Relaxed structures from a DFT study of the reaction Si-N + NH3 → Si-NH2 + H-N of one molecule with one Si-N bond in amorphous Si3N4

They can include metastable forms, forms that only their symmetry keeps from distorting, and reference structures, such as a clean host or a free molecule. Many lattices were held, and may come from another functional. Learned potentials proposed many of the starting structures, and made any amorphous part.

A cell of the film after the reaction (3 H, 65 N and 48 Si atoms), relaxed in r2SCAN+rVV10:
116
Lattice="10.3632 -0.0408 -0.1365 -0.0434 10.8633 -0.0032 -0.1375 -0.0039 10.6154" pbc="T T T"
Si 5.659 2.2 0.04
N 7.346 10.517 0.159
N 4.698 3.62 0.346
N 2.227 7.437 0.314
Si 2.929 3.811 0.399
N 10.066 4.336 0.351
N 7.264 5.47 0.39
N 4.622 6.363 0.375
Si 1.361 8.959 0.379
N 1.828 2.381 0.49
N 2.519 10.202 0.76
N 9.106 1.795 0.886
Si 5.606 5.073 0.904
Si 9.05 7.887 0.908
Si 0.224 2.842 1.105
N 10.291 9.04 1.153
Si 8.766 5.03 1.253
Si 2.21 0.919 1.407
Si 3.234 6.592 1.413
N 6.277 1.792 1.683
N 2.568 5.006 1.707
N 7.517 8.14 1.723
Si 7.215 9.846 1.754
N 9.533 6.514 1.914
Si 7.908 2.17 2.152
N 3.561 1.412 2.316
N 0.866 0.601 2.391
N 8.129 3.876 2.357
N 5.594 10.131 2.5
Si 5.193 0.95 2.722
N 0.706 3.173 2.747
N 5.549 5.153 2.673
Si 0.014 9.986 2.8
N 8.581 10.142 2.815
N 3.753 7.366 2.855
Si 1.742 4.503 3.137
Si 4.702 8.866 3.321
Si 6.992 4.562 3.399
Si 7.52 7.562 3.374
Si -0.031 7.086 3.517
N 0.913 8.578 3.616
Si 0.576 1.737 3.748
Si 4.94 6.411 3.725
N 7.943 1.548 3.803
Si 3.333 2.112 3.89
N 5.925 7.844 3.949
N 7.62 5.974 4.016
N 3.033 3.824 4.1
N 0.88 5.712 4.109
H 9.68 3.641 4.173
Si 8.614 0.088 4.287
N 4.887 1.528 4.32
N 9.011 7.794 4.483
N 3.597 9.462 4.489
N -0.04 0.201 4.577
N 2.001 1.57 4.791
N 9.793 2.84 4.807
N 6.772 3.63 4.755
Si 2.068 8.648 4.867
Si 7.937 2.493 5.304
N 4.544 5.763 5.474
Si 8.145 6.401 5.601
H 0.043 3.258 5.675
Si 3.435 4.279 5.678
Si 1.203 0.452 5.757
N 8.193 10.317 5.825
Si 5.901 4.536 5.938
Si 1.014 5.82 5.881
N 2.161 7.21 5.886
Si 5.261 1.733 5.956
Si 8.878 8.772 6.005
N 9.671 5.639 6.188
N 1.984 9.84 6.234
Si 3.834 9.906 6.171
N 6.867 1.46 6.342
N 4.724 3.372 6.358
N 7.594 7.793 6.521
N 2.058 4.625 6.667
N 7.166 5.308 6.653
N 4.346 0.557 6.791
Si 3.654 7.08 6.763
N 4.685 8.478 6.762
N 8.6 2.969 6.999
Si 8.632 4.7 7.218
N 10.087 8.729 7.166
Si 7.613 0.213 7.278
N 0.58 0.796 7.292
Si 6.297 8.296 7.486
H 7.805 2.769 7.651
Si 9.884 1.916 7.857
Si 1.061 9.976 7.941
N 6.605 9.912 8.104
Si 2.01 3.71 8.242
Si 3.619 1.031 8.293
N 3.091 2.533 8.367
N 3.416 6.911 8.465
N 8.762 0.807 8.574
N 0.321 3.384 8.55
N 2.637 10.501 8.63
Si 10.009 7.859 8.683
N 8.573 5.103 8.815
N 6.18 7.081 8.77
N 0.497 6.373 8.86
Si 10.196 4.789 9.341
N 0.694 9.111 9.404
Si 7.544 6.288 9.515
Si 2.079 6.43 9.46
Si 4.705 7.334 9.607
N 6.835 2.279 9.664
N 2.206 4.729 9.667
Si 5.938 10.213 9.668
N 8.703 7.568 9.847
N 4.679 0.684 9.855
N 4.725 9.016 10.011
Si 8.018 1.189 10.131
Si 3.463 10.18 10.072

A cell of the film with the gas or its products, at a minimum along the reaction's path (3 H, 65 N and 48 Si atoms), relaxed in r2SCAN+rVV10:
116
Lattice="10.6199 -0.1581 -0.1058 -0.1581 10.6905 -0.1411 -0.1058 -0.1411 10.4792" pbc="T T T"
N 7.175 5.946 -0.033
Si 0.382 1.432 0.139
Si 9.973 3.562 0.25
N 8.582 9.349 0.176
N 4.126 1.619 0.261
N 9.41 1.897 0.305
Si 6.983 9.991 0.29
N 5.444 4.233 0.45
Si 8.849 5.751 0.369
N 2.196 6.534 0.383
N 3.469 9.447 0.359
Si 4.606 8.091 0.649
N 9.888 6.981 0.85
N 6.924 0.857 1.04
Si 3.401 0.321 1.188
Si 4.508 3.067 1.171
Si 5.997 5.667 1.246
N 6.076 8.841 1.216
N 8.924 4.397 1.383
Si 0.959 7.286 1.35
Si 9.423 8.505 1.446
N 1.687 1.081 1.479
N 3.018 3.932 1.544
N 4.583 6.644 1.628
N 0.536 9.041 1.688
Si 3.069 5.714 2.033
Si 1.965 2.821 2.351
N 5.395 2.42 2.532
Si 0.655 10.57 2.485
Si 6.857 1.404 2.631
N 9.93 0.348 2.669
N 0.378 3.329 2.666
N 3.84 0.188 2.844
N 6.742 5.35 2.75
N 1.589 6.438 2.785
N 8.321 8.126 2.798
N 8.162 2.45 2.876
Si 8.175 4.321 2.926
Si 6.715 8.801 2.91
Si 9.763 1.907 3.184
N 6.598 10.507 3.455
Si 4.294 1.712 3.586
N 3.978 5.279 3.75
N 2.882 2.592 3.828
N 9.613 5.454 3.847
Si 5.574 5.852 3.927
Si 2.982 9.96 4.004
Si 9.158 7.186 4.11
N 5.772 7.732 4.1
N 1.393 10.557 4.085
Si 0.2 4.342 4.184
N 2.866 8.248 4.181
Si 1.453 7.309 4.326
N -0.016 8.267 4.401
N 7.855 3.938 4.645
Si 3.221 4.055 4.714
N 10.179 2.665 4.788
H 6.981 3.451 4.819
H 8.592 3.287 4.944
N 5.229 1.586 4.986
Si 5.917 0.045 5.082
N 1.654 4.595 5.106
Si 4.304 8.24 5.08
Si 0.22 9.819 5.139
H 7.955 4.758 5.225
N 4.287 9.927 5.15
N 9.742 0.092 5.514
N 6.183 5.602 5.516
N 8.194 7.532 5.529
Si 6.496 7.241 5.901
Si 10.251 1.673 6.147
N 1.376 6.924 6.061
N 3.993 3.654 6.226
N 6.831 -0.185 6.518
Si 5.113 2.359 6.465
N 4.816 7.58 6.507
Si 1.598 5.372 6.646
Si 8.534 -0.025 6.701
N 6.609 3.051 6.662
N 0.851 9.578 6.757
Si 6.582 4.753 6.903
Si 8.559 7.724 7.216
N 8.892 1.61 7.273
N 0.98 1.734 7.338
Si 0.908 7.971 7.348
N 8.274 4.622 7.418
N 0.496 4.438 7.606
N 8.812 9.353 7.596
Si 7.909 2.906 7.713
N 6.942 7.306 7.677
Si 3.885 4.32 7.838
N 9.997 6.929 7.77
N 4.989 1.379 7.923
N 2.826 5.616 7.885
Si 6.033 0.02 8.061
Si 1.158 0.168 8.055
Si 9.769 5.207 8.069
Si 5.326 7.773 8.135
N 5.487 4.793 8.254
Si 1.271 3.1 8.451
N 4.943 9.434 8.541
N 2.075 8.111 8.609
N 3.011 3.082 8.661
N 2.681 0.175 8.826
Si 3.683 1.563 9.043
Si 3.214 9.345 9.09
Si 8.947 9.911 9.169
N 7.414 0.079 9.28
Si 2.757 6.658 9.29
N 7.293 2.905 9.356
N 0.067 0.039 9.458
N 4.416 7.198 9.516
Si 6.383 4.362 9.65
N 9.649 4.764 9.675
N 0.724 2.857 10.053
Si 7.695 1.557 10.317

A cell of the film with the gas or its products, at a minimum along the reaction's path (3 H, 65 N and 48 Si atoms), relaxed in r2SCAN+rVV10:
116
Lattice="10.6199 -0.1581 -0.1058 -0.1581 10.6905 -0.1411 -0.1058 -0.1411 10.4792" pbc="T T T"
N 7.15 5.902 -0.02
Si 0.368 1.424 0.158
N 4.113 1.59 0.249
N 8.58 9.325 0.165
N 2.17 6.513 0.309
N 3.46 9.434 0.331
Si 6.981 9.96 0.276
N 9.397 1.906 0.363
Si 10.014 3.552 0.361
N 5.411 4.184 0.406
Si 8.811 5.729 0.433
Si 4.585 8.077 0.615
N 9.873 6.955 0.868
N 6.925 0.825 1.036
Si 3.38 0.294 1.179
Si 4.479 3.029 1.158
Si 5.913 5.634 1.198
N 6.065 8.805 1.189
Si 0.965 7.27 1.312
Si 9.414 8.483 1.445
N 1.665 1.071 1.484
N 3.005 3.912 1.532
N 8.883 4.391 1.498
N 4.545 6.631 1.59
N 0.515 9.041 1.683
Si 3.047 5.701 2.01
Si 1.95 2.81 2.345
N 5.351 2.358 2.526
Si 0.636 10.567 2.505
Si 6.773 1.286 2.645
N 0.348 3.361 2.639
N 9.917 0.373 2.696
N 6.607 5.234 2.709
N 1.619 6.442 2.711
N 3.81 0.131 2.832
Si 7.871 4.072 2.795
N 8.299 8.103 2.795
Si 6.674 8.738 2.891
N 8.044 2.354 3.021
Si 9.737 1.916 3.24
N 6.55 10.43 3.449
Si 4.238 1.655 3.589
N 3.953 5.25 3.735
N 2.852 2.579 3.824
Si 5.531 5.816 3.925
Si 2.935 9.869 3.991
N 10.171 5.814 4.139
N 5.728 7.668 4.069
N 1.567 -0.08 4.23
Si 0.285 4.405 4.204
Si 9.197 7.308 4.162
N 2.722 8.172 4.234
Si 1.206 7.17 4.334
N -0.045 8.423 4.425
N 8.138 4.258 4.543
Si 3.243 4.029 4.722
N 10.217 2.715 4.799
H 8.924 3.667 4.88
N 5.176 1.506 4.982
H 7.357 3.721 4.975
H 8.213 5.17 4.973
Si 5.87 -0.031 5.081
Si 4.2 8.144 5.061
N 4.256 9.832 5.12
N 1.713 4.588 5.162
Si 0.253 9.901 5.168
N 9.754 0.154 5.52
N 6.194 5.575 5.49
N 8.162 7.53 5.535
Si 6.464 7.224 5.884
N 1.329 6.945 6.117
Si 10.254 1.714 6.175
N 4.043 3.625 6.208
Si 5.172 2.348 6.422
N 6.829 -0.192 6.502
N 6.698 3.043 6.523
N 4.797 7.537 6.489
Si 8.535 -0.012 6.691
Si 1.594 5.4 6.674
N 0.839 9.616 6.787
Si 6.619 4.741 6.871
Si 8.534 7.718 7.23
N 8.904 1.606 7.306
N 0.979 1.77 7.363
N 8.291 4.617 7.443
Si 0.884 7.997 7.365
N 8.803 9.354 7.578
Si 7.921 2.902 7.699
N 0.507 4.473 7.677
N 6.918 7.292 7.668
Si 3.903 4.301 7.807
N 9.959 6.945 7.839
N 5.032 1.407 7.915
N 2.868 5.614 7.853
Si 6.039 0.017 8.05
Si 1.155 0.199 8.069
Si 9.768 5.215 8.148
Si 5.308 7.766 8.11
N 5.518 4.732 8.214
Si 1.28 3.121 8.491
N 4.934 9.432 8.51
N 2.083 8.119 8.594
N 3.023 3.089 8.663
N 2.691 0.19 8.806
Si 3.7 1.568 9.025
Si 3.208 9.354 9.064
Si 8.949 9.891 9.158
N 7.418 0.062 9.277
N 7.285 2.872 9.335
Si 2.763 6.654 9.25
N 0.056 0.047 9.466
N 4.424 7.179 9.492
Si 6.38 4.322 9.629
N 9.617 4.722 9.759
N 0.727 2.844 10.087
Si 7.7 1.534 10.312

A cell of the film after the reaction (3 H, 65 N and 48 Si atoms), relaxed in r2SCAN+rVV10:
116
Lattice="10.6199 -0.1581 -0.1058 -0.1581 10.6905 -0.1411 -0.1058 -0.1411 10.4792" pbc="T T T"
N 7.112 5.881 -0.027
Si 0.337 1.413 0.179
N 4.07 1.582 0.248
N 8.547 9.326 0.164
Si 9.962 3.535 0.348
N 2.149 6.498 0.303
N 3.451 9.417 0.331
Si 6.944 9.952 0.272
N 9.356 1.882 0.354
N 5.349 4.169 0.365
Si 8.777 5.717 0.424
Si 4.563 8.044 0.611
N 9.833 6.952 0.88
N 6.874 0.814 1.032
Si 3.35 0.282 1.178
Si 4.421 3.026 1.151
Si 5.885 5.586 1.193
N 6.039 8.783 1.178
Si 0.94 7.265 1.299
Si 9.405 8.508 1.421
N 1.624 1.069 1.502
N 8.843 4.369 1.468
N 2.946 3.908 1.552
N 4.524 6.598 1.593
N 0.507 9.032 1.671
Si 3.005 5.692 2.011
Si 1.869 2.823 2.384
N 5.297 2.359 2.518
Si 0.621 10.552 2.516
Si 6.712 1.281 2.641
N 9.875 0.299 2.689
N 0.247 3.333 2.684
N 6.58 5.159 2.701
N 1.586 6.456 2.699
N 3.785 0.124 2.83
Si 7.888 4.031 2.807
N 8.273 8.16 2.775
Si 6.62 8.739 2.874
N 7.996 2.313 3.045
Si 9.679 1.823 3.287
N 6.504 10.417 3.438
Si 4.189 1.659 3.587
N 2.8 2.572 3.831
N 3.905 5.252 3.777
Si 5.518 5.758 3.914
N 5.721 7.635 4.05
Si 2.932 9.869 3.998
Si 9.145 7.519 4.136
N 1.568 -0.068 4.243
N 10.274 5.961 4.218
N 2.728 8.169 4.21
Si 0.009 4.266 4.298
Si 1.233 7.199 4.316
N 8.609 4.309 4.381
N -0.021 8.473 4.423
Si 3.142 4.022 4.732
N 10.246 2.506 4.827
H 8.329 5.188 4.801
N 5.125 1.477 4.974
H 8.208 3.576 4.975
Si 4.206 8.108 5.04
Si 5.844 -0.046 5.079
N 4.248 9.795 5.131
N 1.58 4.541 5.169
H 10.109 5.955 5.244
Si 0.271 9.924 5.198
N 6.32 5.528 5.417
N 8.158 7.593 5.53
N 9.716 0.078 5.553
Si 6.472 7.183 5.865
N 1.351 6.941 6.117
Si 10.23 1.625 6.226
N 4.024 3.619 6.187
Si 5.16 2.337 6.4
N 6.645 10.469 6.357
N 6.723 2.967 6.477
N 4.799 7.453 6.456
Si 8.501 -0.063 6.712
Si 1.59 5.378 6.673
Si 6.659 4.654 6.79
N 0.843 9.604 6.81
Si 8.519 7.71 7.244
N 8.886 1.531 7.362
N 0.958 1.737 7.408
N 8.309 4.557 7.41
Si 0.888 7.982 7.368
N 6.911 7.265 7.649
N 8.785 9.329 7.613
Si 7.911 2.849 7.696
N 0.51 4.467 7.7
Si 3.904 4.283 7.788
N 2.869 5.597 7.845
N 9.947 6.909 7.801
N 5.009 1.392 7.903
Si 6.004 -0.008 8.038
Si 1.145 0.175 8.109
N 5.538 4.698 8.147
Si 9.755 5.184 8.144
Si 5.292 7.72 8.087
Si 1.265 3.106 8.509
N 4.904 9.39 8.47
N 2.07 8.096 8.605
N 3.009 3.079 8.659
N 2.685 0.166 8.82
Si 3.682 1.555 9.02
Si 3.199 9.33 9.064
Si 2.751 6.627 9.247
Si 8.924 9.9 9.173
N 7.371 0.042 9.279
N 7.259 2.858 9.327
N 0.044 0.021 9.498
N 4.414 7.147 9.486
Si 6.346 4.308 9.6
N 9.593 4.72 9.754
N 0.693 2.834 10.102
Si 7.655 1.52 10.309

A cell of the film with the gas or its products, at a minimum along the reaction's path (3 H, 65 N and 48 Si atoms), relaxed in r2SCAN+rVV10:
116
Lattice="10.575 -0.0639 0.2611 -0.0641 10.5987 0.2634 0.2628 0.2641 11.0132" pbc="T T T"
Si 0.466 0.551 0.041
N 5.759 4.821 0.283
Si 6.648 3.307 0.396
Si 6.742 6.339 0.39
Si 4.916 8.925 0.407
N 2.026 1.243 0.469
Si 9.221 4.926 0.532
N 1.336 6.759 0.737
Si 4.121 4.895 0.854
N 8.227 3.663 1.034
Si 2.728 7.669 1.219
Si 5.775 0.773 1.566
N 4.026 6.497 1.674
Si 2.849 1.976 1.839
N 6.365 2.337 1.831
N 7.291 10.515 1.831
N 3.429 3.661 1.863
N 10.235 10.325 1.912
N 9.537 5.619 2.067
N 6.865 6.478 2.1
N 4.951 8.831 2.143
Si 0.424 6.463 2.236
N 4.118 0.742 2.251
N 2.276 8.987 2.305
Si 8.796 0.039 2.5
Si 7.925 2.838 2.535
Si 5.365 7.187 2.627
Si 0.699 9.5 2.749
N 1.601 2.517 3.031
Si 8.089 5.634 3.017
Si 3.704 9.702 2.965
N 9.094 1.669 3.126
Si 2.416 4.086 3.204
N 10.529 7.901 3.161
N 1.498 5.61 3.309
Si 0.196 1.753 3.702
N 7.593 4.077 3.697
N 8.363 9.444 3.946
N 0.592 10.635 4.123
N 5.436 7.108 4.324
Si 9.316 8.044 4.319
N 8.37 6.627 4.351
N 3.784 9.286 4.591
N 3.193 4.488 4.701
Si 2.016 5.723 5.023
Si 6.836 3.816 5.241
Si 6.933 6.84 5.228
N 6.315 0.205 5.323
Si 4.178 7.745 5.333
N 5.325 2.95 5.526
Si 7.687 9.863 5.478
N 10.503 2.313 5.592
N 10.146 8.441 5.758
Si 4.73 9.984 5.81
N 9.041 0.14 5.931
N 0.854 4.98 5.981
N 6.52 5.345 5.956
N 2.85 6.921 5.955
Si 10.624 10.093 5.972
Si 3.827 3.653 6.054
N 7.446 8.225 6.164
N 4.082 0.65 6.325
N 7.785 2.812 6.293
Si 5.608 1.47 6.361
Si 9.093 1.756 6.395
Si 0.864 3.347 6.424
N 2.461 2.659 6.603
N 4.932 8.514 6.675
Si 2.653 1.006 7.14
N 1.047 10.732 7.097
Si 9.777 7.741 7.281
N 0.687 7.213 7.36
Si 0.244 5.567 7.496
N 4.322 4.565 7.58
Si 5.954 5.212 7.56
Si 6.422 8.318 7.553
N 9.133 6.171 7.696
Si 2.315 7.283 7.705
N 6.009 1.767 8.01
Si 7.425 2.746 8.053
N 8.795 1.463 8.158
N 10.556 3.72 8.187
N 6.47 6.729 8.317
H 4.268 8.274 8.449
N 9.641 9.083 8.384
N 6.815 9.642 8.429
N 7.148 4.37 8.475
N 2.128 8.803 8.513
Si 0.646 9.682 8.492
N 1.909 5.744 8.635
H 4.784 6.762 8.626
N 3.943 7.335 8.663
Si 8.343 10.149 8.677
Si 7.942 5.873 8.825
N 3.252 0.717 8.854
Si 3.208 4.574 8.925
N 2.26 3.202 9.323
Si 0.58 3.438 9.495
H 3.686 7.315 9.645
Si 5.787 1.577 9.692
Si 2.644 9.803 9.776
Si 8.886 1.555 9.922
Si 3.174 1.987 10.05
N 7.361 2.392 10.122
N 0.989 10.222 10.129
N 8.615 10.473 10.373
N 10.379 2.035 10.539
N 4.692 2.565 10.464
N 0.376 4.824 10.549
N 3.402 5.349 10.487
Si 1.744 5.869 10.451
N 8.413 6.142 10.499
N 3.613 8.911 10.891
N 6.624 8.322 11.038
N 5.825 10.794 11.122
Si 7.429 9.895 11.369

A cell of the film with the gas or its products, at a minimum along the reaction's path (3 H, 65 N and 48 Si atoms), relaxed in r2SCAN+rVV10:
116
Lattice="10.575 -0.0639 0.2611 -0.0641 10.5987 0.2634 0.2628 0.2641 11.0132" pbc="T T T"
Si 6.689 3.269 0.403
N 5.773 4.759 0.352
Si 6.716 6.299 0.412
N 2.033 1.267 0.456
Si 9.244 4.917 0.475
Si 4.882 8.854 0.459
N 1.328 6.726 0.787
N 8.286 3.61 1.008
Si 4.147 4.799 0.987
Si 2.714 7.59 1.305
Si 5.798 0.7 1.589
N 6.413 2.264 1.811
N 4.012 6.41 1.772
Si 2.872 1.91 1.856
N 10.265 10.259 1.917
N 7.308 10.425 1.851
N 3.532 3.543 2.019
N 9.519 5.585 2.035
N 6.86 6.447 2.12
Si 0.408 6.397 2.236
N 4.964 8.772 2.191
N 4.134 0.671 2.265
N 2.263 8.922 2.376
Si 7.961 2.777 2.519
Si 5.345 7.12 2.658
Si 0.689 9.419 2.787
Si 8.754 10.551 2.771
Si 8.084 5.574 3.008
Si 3.698 9.641 2.98
N 9.098 1.59 3.128
N 1.6 2.423 3.055
Si 2.417 3.989 3.246
N 10.534 7.813 3.236
N 1.472 5.506 3.281
Si 0.185 1.659 3.704
N 7.586 4.007 3.688
N 8.398 9.371 3.989
N 0.55 10.541 4.169
N 5.366 6.998 4.344
N 8.354 6.541 4.366
Si 9.319 7.95 4.393
N 3.736 9.207 4.6
N 3.131 4.459 4.758
Si 1.906 5.652 4.987
Si 6.796 3.738 5.233
Si 6.887 6.745 5.209
N 6.265 0.114 5.337
Si 4.089 7.651 5.325
N 5.278 2.86 5.523
Si 7.64 9.772 5.49
N 10.455 2.21 5.585
N 0.657 4.894 5.838
Si 4.684 9.882 5.805
N 2.661 6.907 5.917
N 10.172 8.317 5.869
N 6.469 5.263 5.952
Si 10.592 10.014 6.026
Si 3.799 3.601 6.076
N 7.368 8.138 6.114
N 7.748 2.74 6.296
N 8.925 10.622 6.266
N 4.037 0.536 6.372
Si 5.559 1.387 6.373
Si 9.05 1.67 6.395
Si 0.831 3.271 6.363
N 2.415 2.61 6.543
N 4.856 8.373 6.669
Si 2.577 0.988 7.145
N 0.983 10.712 7.126
Si 9.744 7.659 7.393
Si 10.387 5.309 7.511
Si 6.373 8.185 7.518
N 4.309 4.471 7.573
Si 5.871 5.176 7.554
N 8.854 6.15 7.557
N 0.509 6.848 7.634
Si 2.125 7.22 7.62
N 5.998 1.647 8.029
H 4.369 9.784 8.023
Si 7.385 2.683 8.063
N 10.51 3.681 8.14
N 8.791 1.417 8.154
N 6.935 9.502 8.34
N 6.292 6.671 8.37
N 2.149 8.735 8.378
N 7.072 4.313 8.466
N 9.705 9.001 8.46
Si 0.701 9.651 8.552
Si 8.41 10.104 8.644
N 3.036 0.79 8.824
Si 7.795 5.837 8.838
N 2.523 6.111 8.817
H 4.547 8.396 8.878
Si 3.344 4.637 9.019
N 4.51 9.416 8.96
H 5.523 9.701 9.109
N 2.264 3.299 9.236
Si 0.604 3.468 9.463
Si 5.78 1.559 9.732
Si 2.844 9.677 9.685
Si 8.914 1.515 9.915
Si 3.113 2.03 9.996
N 7.371 2.358 10.111
N 1.094 10.072 10.17
N 4.658 2.543 10.427
N 0.403 4.924 10.41
N 8.601 10.436 10.36
N 10.442 1.986 10.477
Si 1.874 5.923 10.47
N 8.366 6.107 10.471
N 3.385 5.113 10.702
Si 0.793 0.725 11.031
N 6.606 8.284 11.047
N 3.569 8.781 11.015
N 5.819 10.748 11.152
Si 7.425 9.842 11.37

A cell of the film with the gas or its products, at a minimum along the reaction's path (3 H, 65 N and 48 Si atoms), relaxed in r2SCAN+rVV10:
116
Lattice="10.575 -0.0639 0.2611 -0.0641 10.5987 0.2634 0.2628 0.2641 11.0132" pbc="T T T"
Si 0.517 0.57 0.036
N 5.713 4.857 0.292
N 2.059 1.32 0.44
Si 6.569 3.308 0.396
Si 6.728 6.349 0.421
Si 4.933 8.922 0.425
Si 9.19 4.912 0.578
N 1.273 6.823 0.797
Si 4.09 4.935 0.915
N 8.161 3.679 1.049
Si 2.71 7.688 1.227
Si 5.767 0.769 1.577
N 4.001 6.529 1.742
Si 2.857 1.993 1.845
N 6.335 2.338 1.846
N 7.302 10.54 1.821
N 3.454 3.663 1.911
N 10.26 10.366 1.917
N 9.515 5.63 2.104
N 6.843 6.486 2.13
N 4.963 8.861 2.167
N 4.109 0.749 2.273
Si 0.391 6.492 2.283
N 2.278 9.02 2.307
Si 8.802 0.07 2.494
Si 7.89 2.851 2.541
Si 5.358 7.214 2.659
Si 0.7 9.531 2.764
N 1.578 2.527 3.018
Si 8.071 5.652 3.044
Si 3.703 9.714 2.991
N 9.079 1.696 3.132
Si 2.383 4.086 3.194
N 10.526 7.936 3.199
N 1.471 5.613 3.336
Si 0.177 1.778 3.708
N 7.578 4.092 3.714
N 8.348 9.482 3.944
N 0.583 10.664 4.14
Si 9.295 8.087 4.329
N 8.37 6.656 4.369
N 5.452 7.142 4.352
N 3.773 9.285 4.626
N 3.183 4.458 4.676
Si 2.027 5.708 5.031
Si 6.941 6.881 5.246
N 6.308 0.203 5.346
Si 6.841 3.832 5.254
Si 4.203 7.758 5.366
N 5.342 2.93 5.505
Si 7.69 9.884 5.489
N 10.495 2.346 5.601
N 10.074 8.512 5.772
Si 3.802 3.539 5.949
Si 4.719 9.986 5.855
N 9.029 0.179 5.953
N 0.904 4.983 6.037
N 6.543 5.372 5.963
N 2.959 6.821 5.987
Si 10.611 10.136 5.991
N 7.411 8.264 6.178
N 4.092 0.671 6.348
N 7.78 2.849 6.326
Si 5.631 1.47 6.377
Si 9.089 1.794 6.414
Si 0.859 3.352 6.461
N 2.455 2.635 6.586
N 4.891 8.526 6.754
H 3.908 5.543 6.908
N 1.055 10.751 7.114
Si 2.663 1.011 7.166
N 0.778 7.269 7.17
Si 9.836 7.778 7.294
N 4.268 4.68 7.422
Si 0.289 5.618 7.535
Si 6.028 5.282 7.569
Si 6.411 8.375 7.588
Si 2.337 7.333 7.738
N 9.211 6.23 7.797
N 6.001 1.817 8.02
Si 7.436 2.771 8.097
N 8.81 1.49 8.169
N 10.566 3.737 8.214
N 6.512 6.783 8.334
H 4.742 7.05 8.315
N 9.694 9.093 8.419
N 7.157 4.412 8.498
N 2.222 8.849 8.497
Si 0.705 9.694 8.509
N 6.851 9.693 8.452
N 3.827 6.801 8.636
Si 8.391 10.174 8.688
N 1.688 5.862 8.77
N 3.271 0.785 8.88
Si 7.971 5.922 8.876
Si 3.206 4.934 8.968
N 2.357 3.364 9.28
Si 0.651 3.476 9.504
H 3.783 7.289 9.532
Si 5.805 1.573 9.702
Si 2.718 9.83 9.779
Si 8.929 1.581 9.931
Si 3.216 2.119 10.032
N 7.384 2.408 10.116
N 1.055 10.213 10.15
N 8.649 10.497 10.387
N 10.445 2.038 10.508
N 4.765 2.602 10.5
N 8.409 6.16 10.546
Si 1.647 5.888 10.574
N 0.349 4.775 10.654
N 3.269 5.367 10.655
N 3.649 8.867 10.874
N 6.644 8.335 11.061
N 5.828 10.795 11.126
Si 7.447 9.913 11.365

A cell of the film after the reaction (3 H, 65 N and 48 Si atoms), relaxed in r2SCAN+rVV10:
116
Lattice="10.575 -0.0639 0.2611 -0.0641 10.5987 0.2634 0.2628 0.2641 11.0132" pbc="T T T"
Si 0.493 0.559 0.034
N 5.713 4.862 0.299
N 2.033 1.306 0.447
Si 6.579 3.324 0.415
Si 6.726 6.361 0.428
Si 4.923 8.928 0.424
Si 9.19 4.923 0.597
N 1.262 6.828 0.793
Si 4.077 4.957 0.886
N 8.162 3.686 1.07
Si 2.701 7.696 1.213
Si 5.752 0.785 1.585
N 3.99 6.538 1.735
Si 2.832 2.004 1.837
N 7.286 10.557 1.834
N 6.32 2.355 1.86
N 3.406 3.688 1.872
N 10.235 10.368 1.922
N 9.496 5.641 2.123
N 6.83 6.498 2.138
N 4.947 8.87 2.165
N 4.093 0.768 2.267
Si 0.378 6.502 2.28
N 2.262 9.029 2.299
Si 8.783 0.079 2.51
Si 7.873 2.865 2.566
Si 5.342 7.224 2.66
Si 0.684 9.536 2.765
N 1.568 2.536 3.027
Si 3.687 9.73 2.981
N 9.063 1.706 3.148
Si 8.05 5.666 3.062
Si 2.363 4.105 3.184
N 10.507 7.942 3.202
N 1.447 5.617 3.33
Si 0.165 1.787 3.715
N 7.549 4.11 3.737
N 8.321 9.485 3.955
N 0.565 10.671 4.142
Si 9.274 8.091 4.331
N 8.339 6.665 4.394
N 5.433 7.155 4.354
N 3.771 9.316 4.616
N 3.167 4.488 4.674
Si 1.997 5.731 5.024
Si 6.806 3.861 5.28
Si 6.907 6.892 5.273
Si 4.162 7.775 5.344
N 6.297 0.215 5.355
N 5.311 2.948 5.512
Si 7.674 9.886 5.506
N 10.474 2.353 5.609
N 10.055 8.518 5.771
Si 3.768 3.565 5.944
N 2.867 6.898 5.925
Si 4.706 9.999 5.854
N 9.012 0.187 5.958
N 0.876 4.995 6.035
N 6.476 5.395 6.012
Si 10.594 10.14 5.992
N 7.398 8.267 6.218
N 7.755 2.864 6.335
N 4.08 0.682 6.357
Si 5.619 1.482 6.377
Si 9.065 1.804 6.417
Si 0.832 3.366 6.466
N 2.429 2.646 6.583
N 4.877 8.531 6.741
N 1.041 10.738 7.115
Si 2.638 1.013 7.163
N 0.714 7.277 7.202
Si 9.778 7.785 7.287
Si 0.248 5.623 7.535
Si 6.002 5.297 7.643
Si 6.38 8.378 7.625
N 4.394 4.355 7.673
H 4.525 6.968 7.713
Si 2.287 7.316 7.698
N 9.166 6.229 7.781
N 5.977 1.852 8.031
H 4.723 3.425 8.024
Si 7.435 2.79 8.112
N 8.783 1.498 8.177
N 10.541 3.742 8.221
N 3.837 6.717 8.4
N 6.49 6.797 8.4
N 9.657 9.101 8.418
N 7.175 4.424 8.528
N 2.208 8.821 8.498
Si 0.685 9.668 8.507
N 6.814 9.72 8.462
Si 8.361 10.183 8.699
N 1.665 5.848 8.752
N 3.236 0.782 8.873
Si 3.187 4.92 8.938
Si 7.964 5.937 8.899
H 4.097 7.237 9.239
N 2.326 3.366 9.309
Si 0.627 3.485 9.518
Si 5.796 1.576 9.722
Si 2.703 9.815 9.768
Si 8.911 1.585 9.941
Si 3.181 2.105 10.037
N 7.369 2.412 10.135
N 1.036 10.197 10.149
N 8.632 10.502 10.396
N 10.426 2.04 10.516
N 4.73 2.595 10.491
Si 1.647 5.912 10.549
N 3.3 5.454 10.588
N 8.414 6.173 10.565
N 0.35 4.788 10.671
N 3.646 8.868 10.861
N 6.642 8.346 11.071
N 5.818 10.802 11.136
Si 7.436 9.922 11.383
